Relaxed structures from a DFT study of these cases:
- the step along [3-31] on the (110) surface of MoSi2; C11b structure, unreconstructed, one layer high, from the vicinal (4 3 -3) surface with terraces 7.9 Å wide
- the (4 3 -3) surface of MoSi2; C11b structure, unreconstructed, vicinal to (110)

They can include metastable forms, forms that only their symmetry keeps from distorting, and reference structures, such as a clean host or a free molecule. Many lattices were held, and may come from another functional.

A slab (28 Mo and 56 Si atoms), relaxed in PBEsol:
84
Lattice="7.8178 0 0 -1.9595 8.2175 0 0 0 28.7" pbc="T T F"
Si 4.46 3.642 6.001
Mo 1.933 3.588 6.093
Si -0.623 3.58 6.154
Si 3.26 5.697 6.642
Si 0.649 5.739 6.667
Mo 5.886 5.703 6.704
Si -0.642 7.87 7.234
Mo 1.961 7.863 7.326
Si 4.569 7.905 7.262
Si 2.607 1.84 7.685
Si 5.221 1.829 7.705
Mo -0.016 1.869 7.872
Si 1.329 4.021 8.461
Mo 3.927 4.038 8.494
Si 6.5 4.034 8.49
Mo 0.004 6.192 9.119
Si 2.605 6.205 9.088
Si 5.221 6.186 9.082
Mo 5.871 0.139 9.718
Si 0.651 0.159 9.701
Si 3.269 0.151 9.67
Mo 1.956 2.314 10.313
Si 4.557 2.323 10.285
Si 7.17 2.306 10.296
Si 3.264 4.48 10.942
Si 0.648 4.493 10.951
Mo 5.866 4.492 10.965
Si -0.649 6.658 11.567
Mo 1.948 6.664 11.572
Si 4.551 6.676 11.561
Mo 0.002 0.618 12.189
Si 2.604 0.626 12.176
Si 5.218 0.609 12.175
Si 1.31 2.775 12.785
Mo 3.909 2.788 12.796
Si 6.509 2.796 12.799
Mo -0.001 4.96 13.424
Si 2.598 4.971 13.426
Si 5.213 4.952 13.421
Si -1.313 7.142 14.045
Si 1.305 7.125 14.037
Mo 3.903 7.131 14.042
Mo 1.955 1.086 14.658
Si 4.553 1.093 14.663
Si 7.171 1.076 14.655
Si 3.26 3.247 15.274
Si 0.645 3.266 15.279
Mo 5.859 3.258 15.276
Si -0.651 5.422 15.901
Mo 1.95 5.43 15.904
Si 4.548 5.442 15.915
Si 0.641 7.609 16.525
Si 3.255 7.591 16.524
Mo 5.856 7.6 16.511
Si 1.307 1.541 17.139
Mo 3.91 1.553 17.128
Si 6.507 1.559 17.133
Mo -0.008 3.726 17.735
Si 5.21 3.724 17.749
Si 2.594 3.737 17.758
Si -1.312 5.911 18.404
Si 1.301 5.894 18.415
Mo 3.902 5.903 18.387
Mo -0.013 8.078 18.982
Si 2.589 8.067 19.03
Si 5.207 8.058 18.999
Si 0.637 2.031 19.618
Si 3.253 2.013 19.612
Mo 5.854 2.025 19.581
Si -0.642 4.184 20.21
Mo 1.932 4.18 20.206
Si 4.529 4.197 20.239
Mo 5.875 6.349 20.828
Si 0.638 6.388 20.995
Si 3.251 6.378 21.015
Si 1.289 0.313 21.438
Mo 3.897 0.354 21.374
Si 6.5 0.348 21.466
Mo -0.028 2.515 21.996
Si 5.209 2.478 22.033
Si 2.599 2.52 22.058
Si 6.481 4.637 22.546
Mo 3.925 4.63 22.607
Si 1.398 4.576 22.699

A slab (20 Mo and 40 Si atoms), relaxed in PBEsol:
60
Lattice="7.8178 0 0 -1.9595 8.2175 0 0 0 23.8" pbc="T T F"
Si 6.412 4.109 6.028
Mo 3.887 4.05 6.123
Si 1.331 4.048 6.188
Mo 0.023 6.166 6.732
Si 2.605 6.202 6.697
Si 5.215 6.162 6.672
Si 3.273 0.116 7.263
Si 0.666 0.151 7.291
Mo 5.876 0.11 7.351
Si 4.563 2.305 7.716
Si 7.174 2.295 7.743
Mo 1.939 2.334 7.899
Si 0.638 4.501 8.524
Si 3.282 4.489 8.494
Mo 5.882 4.503 8.522
Si -0.642 6.653 9.112
Mo 1.958 6.657 9.146
Si 4.56 6.669 9.119
Mo 0.008 0.606 9.742
Si 2.607 0.623 9.731
Si 5.224 0.615 9.698
Si 1.305 2.774 10.327
Mo 3.909 2.781 10.337
Si 6.513 2.79 10.314
Mo 0.001 4.962 10.998
Si 2.601 4.966 10.993
Si 5.214 4.951 10.975
Si -1.311 7.141 11.593
Si 1.302 7.129 11.603
Mo 3.901 7.132 11.593
Mo 1.958 1.085 12.207
Si 4.557 1.088 12.197
Si 7.169 1.077 12.207
Si 0.644 3.267 12.825
Si 3.257 3.251 12.807
Mo 5.857 3.256 12.802
Si -0.655 5.428 13.486
Mo 1.949 5.436 13.463
Si 4.553 5.444 13.473
Si 0.634 7.602 14.102
Si 3.251 7.594 14.069
Mo 5.85 7.612 14.058
Si 1.298 1.549 14.681
Mo 3.9 1.561 14.654
Si 6.5 1.564 14.688
Mo -0.024 3.715 15.278
Si 2.576 3.729 15.306
Si 5.221 3.717 15.276
Mo 3.92 5.883 15.901
Si -1.316 5.923 16.057
Si 1.295 5.913 16.084
Mo -0.018 8.108 16.449
Si 2.586 8.101 16.537
Si 5.192 8.066 16.509
Si 3.253 2.015 17.103
Si 0.643 2.056 17.128
Mo 5.835 2.051 17.068
Si 4.527 4.17 17.612
Mo 1.972 4.167 17.677
Si -0.553 4.108 17.772
